Rb2MoF4Br2 (I4/mmm)

This crystal was built from Cs2MoCl4Br2 (I4/mmm; itself a constructed crystal) by replacing Cs by Rb, then replacing Cl by F.

Method
We optimised the atoms and lattice with plane-wave r2SCAN in our DFT code, keeping the symmetry. For comparison we relaxed it with the hybrid HSE06 (our DFT code).

Computing times, on virtual CPUs of a shared AMD EPYC server
Method | k-points | One run
r2SCAN (our DFT code) | 7×7×7 | 91 s on 1 CPU
r2SCAN+rVV10 (our DFT code) | 7×7×7 | 35 s on 2 CPUs
HISS (our DFT code) | 7×7×7 | 39 s on 16 CPUs
HSE06 (our DFT code) | 7×7×7 | 38 s on 16 CPUs
HSE06 (VASP) | 4×4×4 | not given
One run is the wall time to compute the 9-atom cell from scratch, at fixed geometry with those k-points, plus any analysis of its bands, orbitals and charges, which differs between methods.

A machine-learned potential finds that this structure, once disturbed, distorts and gains at least 56 meV per atom. The formation energy's elemental references include the Br2 molecule. Bulk Rb2MoF4Br2 was computed with parallel spins. At its relaxed geometry under PBEsol, the lower of two antiparallel starts ends within 15 meV per magnetic atom, so the true order is left open.

Properties
Method | Band gap (eV) | Formation energy (eV/atom) | Spin moment per atom (μB) | Volume per atom (Å³)
r2SCAN | 0.96 | −2.454 | 0.22 | 23.83
HSE06 | 2.54 | −2.341 | 0.22 | 25.47

In r2SCAN the valence edge is mainly Mo d; the conduction edge is mainly Mo d. Local-orbital LDA in the program SIESTA disagrees on the volume per atom, giving 20.54 Å³. The hybrid HISS in our DFT code disagrees on the band gap, giving 3.61 eV. PBEsol+DMFT in the program w2dynamics has no result, as its self-consistent loop didn't settle.

Stability
At 0 K, r2SCAN finds it unstable, with imaginary vibration at the zone centre (down to 79i cm⁻¹).

Structure
The crystal is tetragonal (I4/mmm). Its primitive cell in JSON:
{"lattice_angstrom": [[-3.4545, 3.4545, 4.4925], [3.4545, -3.4545, 4.4925], [3.4545, 3.4545, -4.4925]], "species": ["F", "F", "F", "F", "Br", "Br", "Mo", "Rb", "Rb"], "fractional": [[0.198, 0.198, 0.396], [0.802, 0.802, 0.604], [0.198, 0.802, 0.0], [0.802, 0.198, 0.0], [0.2872, 0.2872, 0.0], [0.7128, 0.7128, 0.0], [0.0, 0.0, 0.0], [0.75, 0.25, 0.5], [0.25, 0.75, 0.5]]}